Relaxed structures: I4/mmm SrGa4(103) on Pmc21 AlInN2(110) [wurtzite (10-10)]

2 cells of SrGa4(103) on 2 of AlInN2(110), with [3-1-1] along [1-11]; the film is strained by −0.1% and −4.6% in the plane and +2.5% along its normal. The learned potential PET-MAD placed the film on the substrate, for up to three pairs of terminations. DFT then relaxed up to 6 Å on each side of the interface, with the rest of the substrate held and the rest of the film rigid, and the same atoms of each slab alone.

The strained slab of I4/mmm SrGa4(103) alone (40 Ga and 10 Sr atoms), relaxed in r2SCAN+rVV10:
50
Lattice="5.3682 6.6342 0 -5.3682 6.6342 0 0 0 25.92" pbc="T T F"
Ga 4.678 6.684 6.466
Ga 1.994 10.001 6.466
Ga 2.635 5.243 6.775
Ga -0.049 8.56 6.775
Sr -0.125 3.132 7.163
Sr -2.808 6.449 7.163
Ga 0.482 6.257 7.656
Ga -2.202 9.574 7.656
Ga 2.574 7.783 8.048
Ga -0.11 11.101 8.048
Ga -0.274 0.369 9.215
Ga -2.958 3.686 9.215
Ga -0.867 5.224 9.56
Ga -3.551 8.541 9.56
Sr 2.503 5.06 10.204
Sr -0.181 8.377 10.204
Ga 3.197 8.227 10.603
Ga 0.513 11.544 10.603
Ga -0.11 3.113 10.828
Ga -2.794 6.43 10.828
Ga -0.2 5.744 12.194
Ga -2.884 9.061 12.194
Ga 1.89 7.22 12.5
Ga -0.794 10.537 12.5
Sr -0.144 0.439 12.961
Sr -2.828 3.756 12.961
Ga 0.505 3.607 13.42
Ga -2.179 6.924 13.42
Ga 2.594 5.082 13.721
Ga -0.091 8.399 13.721
Ga 2.526 7.767 15.032
Ga -0.158 11.084 15.032
Ga -0.76 2.592 15.301
Ga -3.445 5.909 15.301
Sr -0.123 5.766 15.729
Sr -2.807 9.083 15.729
Ga 3.231 5.626 16.275
Ga 0.547 8.943 16.275
Ga -0.003 0.488 16.621
Ga -2.687 3.805 16.621
Ga -0.172 3.081 17.849
Ga -2.856 6.398 17.849
Ga 1.916 4.606 18.217
Ga -0.768 7.923 18.217
Sr 2.556 7.733 18.713
Sr -0.128 11.05 18.713
Ga -0.188 5.666 19.145
Ga -2.872 8.983 19.145
Ga 0.451 0.891 19.35
Ga -2.233 4.208 19.35
